Relaxed surfaces of MgPt3 (Pm-3m)

Miller indices refer to the conventional cell with roughly a = 3.9 Å. A slab's termination, or an adsorbate's site, needn't be the most stable one. Unless it was free, the lattice is the bulk crystal's, which may come from another functional.

A (111) slab (4 Mg and 12 Pt atoms), relaxed in RPBE:
16
Lattice="5.6413 0 0 2.8206 4.8855 0 0 0 21.2291" pbc="T T F"
Mg 0 0 7.056
Pt 4.246 2.451 7.21
Pt 7.037 2.451 7.21
Pt 5.641 4.868 7.21
Pt 1.403 0.81 9.48
Pt 4.238 0.81 9.48
Pt 2.821 3.266 9.48
Mg 5.641 3.257 9.463
Pt 5.641 1.62 11.749
Pt 4.224 4.076 11.749
Pt 7.059 4.076 11.749
Mg 2.821 1.628 11.766
Pt 2.821 0.017 14.019
Pt 1.425 2.434 14.019
Pt 4.216 2.434 14.019
Mg 0 0 14.173

A (111) slab with H added as an adsorbate (1 H, 4 Mg and 12 Pt atoms), relaxed in RPBE with the first 8 atoms held:
17
Lattice="5.6413 0 0 2.8206 4.8855 0 0 0 21.2291" pbc="T T F"
Mg 0 0 5.806
Pt 4.246 2.451 5.96
Pt 7.037 2.451 5.96
Pt 5.641 4.868 5.96
Pt 1.403 0.81 8.23
Pt 4.238 0.81 8.23
Pt 2.821 3.266 8.23
Mg 5.641 3.257 8.213
Mg 2.821 1.628 10.538
Pt 5.641 1.621 10.496
Pt 4.224 4.075 10.496
Pt 7.058 4.075 10.496
Pt 4.246 2.451 12.797
Pt 7.037 2.451 12.797
Pt 5.641 4.868 12.797
Mg 0 0 12.903
H 2.821 1.628 13.663

A (111) slab with H added as an adsorbate (1 H, 4 Mg and 12 Pt atoms), relaxed in RPBE with the first 8 atoms held:
17
Lattice="5.6413 0 0 2.8206 4.8855 0 0 0 21.2291" pbc="T T F"
Mg 0 0 5.806
Pt 4.246 2.451 5.96
Pt 7.037 2.451 5.96
Pt 5.641 4.868 5.96
Pt 1.403 0.81 8.23
Pt 4.238 0.81 8.23
Pt 2.821 3.266 8.23
Mg 5.641 3.257 8.213
Mg 2.836 1.619 10.531
Pt 5.647 1.621 10.494
Pt 4.228 4.073 10.513
Pt 7.061 4.07 10.494
Pt 1.426 2.434 12.748
Pt 4.227 2.461 12.809
Pt 5.623 4.88 12.809
Mg 5.636 0.003 12.892
H 3.688 1.128 13.856

A (111) slab with H added as an adsorbate (1 H, 4 Mg and 12 Pt atoms), relaxed in RPBE with the first 8 atoms held:
17
Lattice="5.6413 0 0 2.8206 4.8855 0 0 0 21.2291" pbc="T T F"
Mg 0 0 5.806
Pt 4.246 2.451 5.96
Pt 7.037 2.451 5.96
Pt 5.641 4.868 5.96
Pt 1.403 0.81 8.23
Pt 4.238 0.81 8.23
Pt 2.821 3.266 8.23
Mg 5.641 3.257 8.213
Mg 2.821 1.628 10.487
Pt 5.641 1.622 10.505
Pt 4.225 4.075 10.505
Pt 7.057 4.075 10.505
Pt 2.821 0.07 12.798
Pt 1.471 2.408 12.798
Pt 4.171 2.408 12.798
Mg 0 0 12.931
H 5.641 3.257 13.487

A (111) slab with H added as an adsorbate (1 H, 4 Mg and 12 Pt atoms), relaxed in RPBE with the first 8 atoms held:
17
Lattice="5.6413 0 0 2.8206 4.8855 0 0 0 21.2291" pbc="T T F"
Mg 0 0 5.806
Pt 4.246 2.451 5.96
Pt 7.037 2.451 5.96
Pt 5.641 4.868 5.96
Pt 1.403 0.81 8.23
Pt 4.238 0.81 8.23
Pt 2.821 3.266 8.23
Mg 5.641 3.257 8.213
Mg 2.798 1.616 10.511
Pt 5.605 1.609 10.507
Pt 4.196 4.049 10.507
Pt 7.034 4.061 10.503
Pt 2.771 0.002 12.744
Pt 1.387 2.399 12.744
Pt 4.179 2.413 12.844
Mg 8.421 4.862 12.924
H 3.696 2.134 14.33
